Relaxed structures from a DFT study of randomly placed B atoms on C sites in TaC (Fm-3m); 2.9 per 100 lattice sites, or 6% of the C sites

They can include metastable forms, forms that only their symmetry keeps from distorting, and reference structures, such as a clean host or a free molecule. Many lattices were held, and may come from another functional. Learned potentials proposed many of the starting structures, and made any amorphous part.

A periodic cell (6 B, 98 C and 104 Ta atoms), relaxed in PBEsol with the lattice free:
208
Lattice="6.6836 -8.906 6.6799 -11.1219 -6.665 0.002 4.455 -6.6719 -11.1222" pbc="T T T"
C -4.438 -15.568 -8.894
Ta -4.438 -13.34 -8.889
C -2.215 -13.345 -8.899
Ta 0.01 -13.34 -8.894
C -4.445 -11.118 -8.897
Ta -2.217 -11.12 -8.911
C 0.011 -11.115 -8.898
Ta 2.238 -11.12 -8.894
C -2.216 -8.888 -8.896
Ta 0.01 -8.892 -8.896
C 2.234 -8.898 -8.897
Ta 4.458 -8.897 -8.892
Ta 2.23 -6.675 -8.899
C 4.459 -6.677 -8.9
Ta -2.215 -17.8 -6.666
C 0.01 -17.798 -6.674
Ta -4.441 -15.57 -6.671
C -2.215 -15.577 -6.668
Ta 0.013 -15.571 -6.686
C 2.242 -15.567 -6.676
Ta -2.212 -13.36 -6.674
C 4.459 -13.351 -6.669
C -4.444 -13.349 -6.668
C 0.016 -13.347 -6.673
Ta 2.238 -13.342 -6.678
Ta 6.683 -13.349 -6.667
C -6.671 -11.116 -6.675
Ta -4.454 -11.127 -6.672
B -2.216 -11.119 -6.67
Ta 0.023 -11.119 -6.675
C 2.242 -11.121 -6.671
Ta 4.469 -11.128 -6.674
C 6.688 -11.126 -6.666
C -4.448 -8.899 -6.662
Ta -2.215 -8.879 -6.671
C 0.013 -8.889 -6.672
Ta 2.235 -8.899 -6.673
C 4.456 -8.899 -6.671
Ta 0.012 -6.667 -6.672
C 2.231 -6.674 -6.678
Ta 4.453 -6.676 -6.678
Ta 2.227 -4.446 -6.69
C 2.24 -13.335 -4.455
Ta 2.228 -6.688 -4.451
C 4.459 -6.678 -4.456
C 0.012 -20.033 -4.442
Ta 2.24 -20.039 -4.442
C -2.225 -17.798 -4.441
Ta -0.005 -17.817 -4.44
B 2.24 -17.796 -4.443
Ta 4.481 -17.797 -4.441
C 6.699 -17.8 -4.439
C -4.446 -15.567 -4.443
Ta -2.23 -15.571 -4.441
B 0.012 -15.57 -4.444
C 4.477 -15.569 -4.444
Ta 6.696 -15.576 -4.442
C 8.918 -15.58 -4.442
Ta 2.26 -15.55 -4.444
C 6.69 -13.353 -4.443
Ta 8.909 -13.358 -4.443
Ta -4.44 -13.342 -4.448
C -2.217 -13.347 -4.443
Ta 0.008 -13.33 -4.447
Ta 4.469 -13.344 -4.446
Ta -6.655 -11.113 -4.444
C -4.436 -11.12 -4.44
Ta -2.209 -11.12 -4.429
C 0.016 -11.112 -4.443
Ta 2.237 -11.118 -4.447
C 4.457 -11.124 -4.444
Ta 6.675 -11.128 -4.441
C -6.664 -8.886 -4.447
Ta -4.442 -8.894 -4.438
C -2.22 -8.89 -4.443
Ta 0.002 -8.891 -4.444
C 2.229 -8.901 -4.446
Ta 4.454 -8.9 -4.448
C -4.447 -6.673 -4.444
Ta -2.225 -6.668 -4.445
C -0.002 -6.672 -4.449
Ta -0.012 -4.445 -4.445
B 2.228 -4.448 -4.448
Ta 0.014 -20.025 -2.22
Ta -2.217 -17.792 -2.217
C 0.011 -17.8 -2.209
Ta 2.24 -17.8 -2.202
Ta -4.446 -15.567 -2.216
C -2.218 -15.569 -2.214
Ta 0.012 -15.572 -2.203
C 2.242 -15.574 -2.214
Ta 4.466 -15.57 -2.217
C 6.687 -15.576 -2.215
C 4.462 -13.35 -2.223
Ta 6.691 -13.352 -2.222
C 8.915 -13.353 -2.225
C -4.439 -13.343 -2.226
Ta -2.215 -13.345 -2.22
C 0.008 -13.344 -2.22
Ta 2.231 -13.345 -2.234
C -6.667 -11.112 -2.221
Ta -4.441 -11.118 -2.216
C -2.216 -11.12 -2.215
Ta 0.008 -11.115 -2.217
C 2.234 -11.118 -2.222
Ta 4.462 -11.127 -2.217
C 6.682 -11.125 -2.217
C -8.896 -8.889 -2.217
Ta -6.671 -8.89 -2.225
C -4.447 -8.895 -2.221
Ta -2.219 -8.892 -2.22
C 0.008 -8.894 -2.223
Ta 2.233 -8.897 -2.221
C 4.452 -8.901 -2.225
C -6.673 -6.664 -2.221
Ta -4.445 -6.67 -2.224
C -2.223 -6.668 -2.222
Ta -0.002 -6.674 -2.226
C 2.224 -6.673 -2.223
Ta 4.455 -6.673 -2.238
Ta -2.224 -4.446 -2.221
C 0.001 -4.449 -2.218
Ta 2.228 -4.448 -2.208
Ta 0.001 -2.222 -2.227
C -2.213 -17.79 0.006
Ta 0.009 -17.799 0.011
C -4.438 -15.571 0.008
Ta -2.215 -15.569 0.009
C 0.006 -15.575 0.017
Ta 2.233 -15.589 0.009
C 4.466 -15.571 0.007
C 6.689 -13.352 0.004
Ta -4.434 -13.341 0.002
C -2.218 -13.343 0.005
Ta -0.002 -13.346 0.007
B 2.235 -13.348 0.007
Ta 4.474 -13.35 0.004
Ta -6.664 -11.099 0.006
C -4.44 -11.114 0.003
Ta -2.218 -11.116 0.003
C 0.003 -11.116 0.005
Ta 2.228 -11.107 0.005
C 4.461 -11.129 0.007
Ta 6.687 -11.128 0.006
Ta -8.895 -8.894 0.005
C -6.67 -8.885 0.001
Ta -4.444 -8.89 -0.001
C -2.221 -8.894 0.002
Ta 0.003 -8.893 0.002
C 2.227 -8.893 0.005
Ta 4.456 -8.916 0.003
C -8.895 -6.675 0.004
Ta -6.671 -6.664 0
C -4.449 -6.669 0.003
Ta -2.227 -6.67 0.003
C -0.005 -6.671 0.002
Ta 2.213 -6.669 0.005
B 4.452 -6.676 0.003
C -6.669 -4.444 -0.006
Ta -4.442 -4.447 0.005
C -2.222 -4.447 0.003
Ta -0.002 -4.449 0.005
C 2.225 -4.447 0.012
Ta -2.216 -2.224 0
C 0.005 -2.229 0.001
Ta 0.001 -0.01 -0.002
Ta -2.212 -17.777 2.238
Ta -4.442 -15.568 2.232
C -2.215 -15.561 2.23
Ta 0.012 -15.569 2.241
C 4.454 -13.351 2.234
C -4.439 -13.344 2.233
Ta -2.217 -13.34 2.232
C 0.004 -13.345 2.233
C -6.67 -11.116 2.235
Ta -4.444 -11.122 2.225
C -2.217 -11.119 2.221
Ta 0.013 -11.121 2.228
C 2.235 -11.119 2.233
Ta 4.456 -11.129 2.231
C 6.679 -11.123 2.229
Ta -6.668 -8.895 2.229
C -4.445 -8.895 2.22
Ta -2.22 -8.895 2.223
C 0.008 -8.898 2.228
Ta 2.233 -8.897 2.23
C 4.456 -8.905 2.232
C -2.223 -6.672 2.225
Ta 0.001 -6.675 2.231
C 2.228 -6.677 2.234
Ta 4.458 -6.675 2.244
C 0.008 -4.451 2.228
Ta 2.226 -4.456 2.234
Ta 2.228 -13.346 2.25
Ta -2.217 -11.124 4.435
Ta 0.013 -8.9 4.45
C -4.438 -15.572 4.454
Ta -2.215 -15.572 4.453
Ta -4.438 -13.347 4.457
C -2.214 -13.347 4.453
Ta 0.01 -13.346 4.452
C 2.233 -13.348 4.466
C 0.011 -11.121 4.451
Ta 2.238 -11.126 4.458
C 4.463 -11.131 4.455
C 2.235 -8.902 4.454
Ta 4.46 -8.907 4.457
C 4.458 -6.684 4.46

A periodic cell (6 B, 98 C and 104 Ta atoms), relaxed in PBEsol with the lattice free:
208
Lattice="-11.1188 0.0002 -6.6651 -4.4596 8.894 8.9067 4.4597 8.8948 -8.9073" pbc="T T T"
C -6.669 8.894 -13.352
Ta -4.452 8.897 -13.347
C -6.664 6.674 -11.126
Ta -4.438 6.673 -11.114
C -8.888 8.891 -11.115
Ta -6.665 8.894 -11.124
C -4.444 8.896 -11.117
Ta -2.216 8.895 -11.106
C 0.014 8.894 -11.124
Ta -8.891 11.117 -11.108
C -6.66 11.119 -11.129
Ta -4.435 11.119 -11.124
B -6.668 4.449 -8.895
Ta -8.909 4.454 -8.895
C -8.895 6.674 -8.892
Ta -6.664 6.689 -8.897
C -4.438 6.674 -8.895
Ta -2.215 6.672 -8.894
Ta -8.894 8.887 -8.891
C -6.67 8.901 -8.898
Ta -4.445 8.895 -8.895
C -2.216 8.896 -8.887
Ta 0.011 8.894 -8.899
C 2.235 8.891 -8.911
C -8.894 11.109 -8.889
Ta -6.662 11.122 -8.909
C -4.437 11.119 -8.898
Ta -2.217 11.12 -8.9
Ta -8.893 13.326 -8.894
C -6.664 13.342 -8.912
Ta -8.889 2.225 -6.669
C -6.668 2.225 -6.67
C -8.897 4.447 -6.665
Ta -6.667 4.444 -6.656
C -4.438 4.446 -6.667
Ta -2.218 4.446 -6.665
Ta -8.894 6.671 -6.669
C -6.671 6.666 -6.665
Ta -4.447 6.67 -6.672
C -2.221 6.669 -6.671
Ta 0.009 6.67 -6.675
C 2.23 6.661 -6.679
C -8.897 8.891 -6.665
Ta -6.667 8.878 -6.667
C -4.442 8.893 -6.669
Ta -2.221 8.892 -6.667
C 0.001 8.892 -6.676
Ta 2.223 8.875 -6.679
Ta -8.909 11.117 -6.662
B -6.672 11.119 -6.669
Ta -4.436 11.118 -6.668
C -2.219 11.119 -6.672
Ta -0.002 11.118 -6.679
B 2.234 11.117 -6.684
C -8.902 13.342 -6.668
C -4.437 13.346 -6.676
Ta -2.214 13.345 -6.675
Ta -6.666 13.363 -6.692
Ta -8.893 15.568 -6.653
C -6.665 15.575 -6.674
Ta 0.005 4.449 -4.455
C 2.227 4.448 -4.458
Ta 2.227 6.669 -4.451
Ta 0.007 8.892 -4.453
Ta 0.015 13.342 -4.451
Ta -11.107 2.226 -4.449
C -8.891 2.228 -4.445
Ta -6.664 2.243 -4.442
C -4.44 2.227 -4.447
Ta -4.446 4.449 -4.443
C -2.221 4.448 -4.447
C -11.118 4.451 -4.446
Ta -8.892 4.45 -4.437
C -6.667 4.454 -4.435
Ta -11.116 6.672 -4.446
C -8.894 6.671 -4.445
Ta -6.672 6.671 -4.438
C -4.446 6.671 -4.445
Ta -2.22 6.672 -4.45
C 0.005 6.671 -4.449
C -11.121 8.894 -4.444
Ta -8.898 8.891 -4.44
C -6.671 8.882 -4.438
Ta -4.445 8.892 -4.446
C -2.22 8.894 -4.446
Ta -11.126 11.115 -4.443
C -8.904 11.114 -4.435
Ta -6.673 11.091 -4.422
C -4.44 11.115 -4.442
Ta -2.219 11.116 -4.446
C 0.004 11.118 -4.447
C -11.132 13.341 -4.45
Ta -8.914 13.34 -4.442
B -6.672 13.336 -4.444
Ta -4.429 13.341 -4.446
C -2.209 13.341 -4.449
Ta -11.126 15.566 -4.442
C -8.903 15.564 -4.433
Ta -6.672 15.563 -4.443
C -4.439 15.565 -4.447
C -6.671 2.227 -2.214
Ta -4.448 2.222 -2.222
C -2.226 2.224 -2.233
Ta 0 2.224 -2.229
C -13.341 4.447 -2.214
Ta -11.12 4.448 -2.227
C -8.899 4.446 -2.216
Ta -6.675 4.448 -2.21
C -4.449 4.446 -2.22
Ta -2.226 4.45 -2.225
C -0.006 4.448 -2.227
C -11.119 6.67 -2.224
Ta -8.892 6.671 -2.218
C -6.669 6.669 -2.215
Ta -4.447 6.672 -2.217
C -2.226 6.672 -2.228
Ta -0.003 6.673 -2.227
C -13.341 8.899 -2.216
Ta -11.12 8.896 -2.224
C -8.899 8.894 -2.217
Ta -6.677 8.89 -2.212
C -4.45 8.895 -2.222
Ta -2.221 8.895 -2.224
C 0.003 8.895 -2.229
C -11.124 11.116 -2.22
Ta -8.899 11.115 -2.213
C -6.673 11.113 -2.203
Ta -4.447 11.116 -2.219
C -2.226 11.118 -2.225
Ta -0.003 11.117 -2.222
Ta -11.123 13.342 -2.226
C -8.899 13.342 -2.215
Ta -6.674 13.34 -2.202
C -4.447 13.342 -2.218
Ta -2.223 13.341 -2.223
C 0.002 13.339 -2.231
C -6.677 15.565 -2.211
Ta -4.456 15.566 -2.223
C -2.234 15.565 -2.227
Ta -0.012 15.565 -2.226
Ta -0.002 0.001 -0.004
C -4.455 2.222 0.002
Ta -2.226 2.222 -0.015
C 0.006 2.224 -0.008
Ta -8.896 4.448 0.003
C -6.671 4.447 0.013
Ta -4.449 4.447 0.003
Ta -0.002 4.448 0
C -2.226 4.45 -0.006
B -13.349 6.671 0.014
Ta -11.108 6.667 0.004
C -8.891 6.669 0.013
Ta -6.671 6.669 0.006
C -4.447 6.67 0.005
Ta -2.223 6.673 -0.006
C 0 6.67 -0.004
Ta -13.353 8.912 0.009
C -11.122 8.889 0
Ta -8.895 8.892 0.006
C -6.671 8.892 0.012
Ta -4.448 8.895 0.003
C -2.227 8.896 -0.001
Ta -0.004 8.893 -0.002
C -13.351 11.125 0.014
Ta -11.122 11.103 0.008
C -8.896 11.116 0.012
Ta -6.674 11.115 0.017
C -4.453 11.118 0.005
Ta -2.232 11.118 0
C -0.008 11.119 -0.001
Ta -8.889 13.343 0.012
C -6.668 13.341 0.019
Ta -4.441 13.342 0.005
C -2.224 13.342 0
Ta -0.006 13.343 -0.011
C -4.455 15.565 0.003
Ta -2.233 15.566 0
C -0.004 15.567 0.001
C -4.452 4.45 2.231
Ta -2.231 4.464 2.223
Ta -8.903 6.672 2.237
C -6.677 6.672 2.233
Ta -4.449 6.673 2.225
C -2.223 6.681 2.216
C -13.358 8.899 2.238
Ta -11.126 8.9 2.22
C -8.897 8.895 2.23
Ta -6.673 8.895 2.234
C -4.45 8.895 2.231
Ta -2.229 8.903 2.225
Ta -8.906 11.118 2.235
C -6.678 11.117 2.234
Ta -4.448 11.116 2.231
C -2.227 11.119 2.226
C -4.457 13.34 2.23
Ta -2.238 13.336 2.226
Ta -2.231 6.671 4.436
Ta -6.677 11.118 4.45
Ta -6.675 6.671 4.458
C -4.453 6.67 4.451
B -11.13 8.898 4.464
Ta -8.889 8.895 4.46
C -6.668 8.894 4.457
Ta -4.444 8.895 4.454
C -4.452 11.118 4.456
Ta -2.232 11.121 4.453
Ta -6.682 8.892 6.68
C -4.459 8.896 6.68

A periodic cell (6 B, 98 C and 104 Ta atoms), relaxed in PBEsol with the lattice free:
208
Lattice="0.0001 -8.8986 8.8996 -4.4567 8.9007 8.9017 -13.3512 -2.2203 -2.2208" pbc="T T T"
Ta -13.35 -2.218 -2.215
Ta -13.349 -4.441 0.004
C -13.352 -2.216 0.01
Ta -11.124 -2.222 0.004
C -8.899 -2.225 -0.001
Ta -13.347 0.008 0.008
C -11.124 0.003 0.004
Ta -8.903 -0.002 -0.001
C -6.675 -0.01 0
Ta -4.448 -0.003 -0.002
C -2.222 0.002 0.013
C -13.341 -4.438 2.23
Ta -11.118 -4.443 2.227
C -8.896 -4.45 2.225
Ta -13.346 -2.215 2.232
C -11.126 -2.22 2.229
Ta -8.906 -2.223 2.223
C -6.679 -2.228 2.217
Ta -4.448 -2.225 2.206
C -2.219 -2.218 2.228
C -13.345 0.01 2.233
Ta -11.122 0.003 2.229
C -8.896 -0.001 2.225
Ta -6.673 -0.008 2.225
C -4.45 0.001 2.219
Ta -2.229 0.002 2.234
C -15.576 2.236 2.235
Ta -13.348 2.233 2.239
C -11.124 2.229 2.229
Ta -8.905 2.222 2.224
C -6.681 2.211 2.225
Ta -8.903 -4.451 4.448
C -6.681 -4.454 4.438
Ta -4.451 -4.468 4.447
C -2.223 -4.44 4.449
C -8.912 -2.226 4.449
Ta -6.693 -2.226 4.441
B -4.452 -2.231 4.45
C -6.686 -0.004 4.446
C -8.915 2.226 4.45
B -13.351 -6.667 4.455
Ta -11.111 -6.67 4.456
C -8.892 -6.674 4.451
Ta -13.35 -4.426 4.46
C -11.124 -4.442 4.453
C -13.361 -2.208 4.456
Ta -11.136 -2.218 4.454
Ta -2.211 -2.215 4.452
C -15.578 0.008 4.461
Ta -13.35 0.013 4.457
C -11.13 0.003 4.454
Ta -8.909 0.002 4.452
Ta -4.452 0.001 4.45
C -2.219 0.006 4.456
Ta -15.581 2.233 4.46
C -13.362 2.233 4.458
Ta -11.139 2.225 4.453
Ta -6.695 2.217 4.452
B -4.453 2.232 4.452
Ta -2.212 2.228 4.452
Ta -8.907 4.449 4.454
C -6.685 4.439 4.464
C -15.585 4.456 4.458
Ta -13.356 4.452 4.453
C -11.131 4.45 4.453
C -13.35 -8.896 6.684
Ta -11.124 -8.895 6.68
C -8.901 -8.896 6.676
Ta -13.346 -6.67 6.697
C -11.119 -6.67 6.683
Ta -8.899 -6.67 6.679
C -6.676 -6.679 6.67
Ta -4.453 -6.677 6.669
C -2.228 -6.672 6.68
C -4.456 -4.452 6.675
C -13.353 -4.439 6.685
Ta -11.131 -4.446 6.676
C -8.909 -4.447 6.672
Ta -6.68 -4.45 6.66
Ta -2.24 -4.446 6.677
Ta -13.352 -2.215 6.682
C -11.129 -2.221 6.677
Ta -8.905 -2.224 6.675
C -6.684 -2.221 6.664
Ta -4.456 -2.223 6.691
C -2.228 -2.218 6.681
Ta -15.582 0.008 6.685
C -13.358 0.007 6.681
Ta -11.134 0.005 6.678
C -8.905 0 6.674
Ta -6.677 0.003 6.667
C -4.454 0.003 6.682
Ta -2.23 0.004 6.676
C -15.583 2.232 6.682
Ta -13.355 2.228 6.678
C -11.131 2.228 6.678
Ta -8.908 2.224 6.677
C -6.685 2.225 6.678
Ta -4.457 2.231 6.697
C -8.906 4.449 6.674
Ta -6.68 4.45 6.688
Ta -15.58 4.457 6.684
C -13.358 4.452 6.678
Ta -11.135 4.453 6.68
C -4.455 4.454 6.679
C -15.583 6.681 6.683
Ta -13.358 6.678 6.678
C -11.132 6.674 6.676
C -6.682 6.672 6.69
Ta -4.457 6.672 6.682
C -13.352 -6.668 8.916
Ta -11.132 -6.671 8.906
C -8.903 -6.676 8.901
Ta -6.673 -6.69 8.897
C -4.445 -6.675 8.89
Ta -2.223 -6.672 8.903
C -15.575 -4.441 8.908
Ta -13.352 -4.443 8.908
C -11.132 -4.446 8.903
Ta -8.917 -4.448 8.9
B -6.679 -4.45 8.899
Ta -4.438 -4.447 8.903
C -2.221 -4.446 8.906
Ta -15.574 -2.214 8.906
C -13.356 -2.218 8.905
Ta -11.139 -2.22 8.9
C -8.913 -2.22 8.898
Ta -6.68 -2.203 8.882
C -4.445 -2.219 8.908
Ta -2.222 -2.218 8.905
C -15.583 0.01 8.909
Ta -13.357 0.004 8.905
C -11.129 0.003 8.9
Ta -8.905 0.003 8.896
C -6.68 0.016 8.888
Ta -4.456 0.006 8.903
C -2.232 0.004 8.901
Ta -15.578 2.233 8.903
C -13.355 2.229 8.902
Ta -11.131 2.228 8.902
C -8.905 2.226 8.901
Ta -6.681 2.234 8.901
C -4.454 2.23 8.913
C -11.131 4.449 8.899
Ta -8.905 4.449 8.897
C -15.581 4.456 8.907
Ta -13.357 4.455 8.904
C -6.681 4.456 8.906
Ta -4.457 4.456 8.901
Ta -11.129 6.669 8.9
C -8.906 6.675 8.891
Ta -6.682 6.677 8.91
C -4.455 6.68 8.905
Ta -4.45 -6.672 11.108
C -2.222 -6.67 11.125
C -8.911 -4.452 11.129
Ta -6.678 -4.467 11.143
Ta -15.574 -4.44 11.133
C -13.355 -4.443 11.132
Ta -11.135 -4.448 11.129
C -4.445 -4.446 11.129
Ta -2.221 -4.446 11.131
C -15.578 -2.215 11.135
Ta -13.357 -2.217 11.131
C -11.135 -2.223 11.126
Ta -8.919 -2.223 11.127
B -6.68 -2.222 11.127
Ta -4.438 -2.221 11.133
Ta -15.576 0.008 11.131
C -13.357 0.006 11.13
Ta -11.134 0.001 11.121
C -8.913 0.003 11.121
Ta -6.681 0.024 11.108
C -4.448 0.008 11.126
C -15.577 2.233 11.129
Ta -13.356 2.228 11.126
C -11.128 2.226 11.125
Ta -8.905 2.227 11.125
C -6.68 2.242 11.126
Ta -4.456 2.232 11.133
C -8.906 4.448 11.122
Ta -11.131 4.452 11.117
Ta -6.682 4.461 11.124
C -4.456 4.457 11.123
C -11.14 0 13.348
Ta -11.127 2.223 13.349
C -8.907 2.219 13.349
Ta -4.452 4.453 13.338
Ta -4.456 -4.429 13.353
Ta -15.578 -2.219 13.36
C -13.359 -2.222 13.354
Ta -11.137 -2.224 13.353
C -8.914 -2.23 13.35
Ta -6.682 -2.243 13.372
C -4.447 -2.216 13.359
C -15.583 0.005 13.356
Ta -13.361 0.003 13.356
Ta -8.921 -0.004 13.352
B -6.68 0.003 13.354
Ta -4.442 0.008 13.351
Ta -6.684 2.242 13.355
C -4.452 2.231 13.353
Ta -8.906 -2.225 15.571
Ta -11.134 -0.003 15.576
C -8.91 -0.001 15.577
Ta -6.683 0.002 15.594
C -4.453 -0.005 15.582
Ta -4.454 2.212 15.577
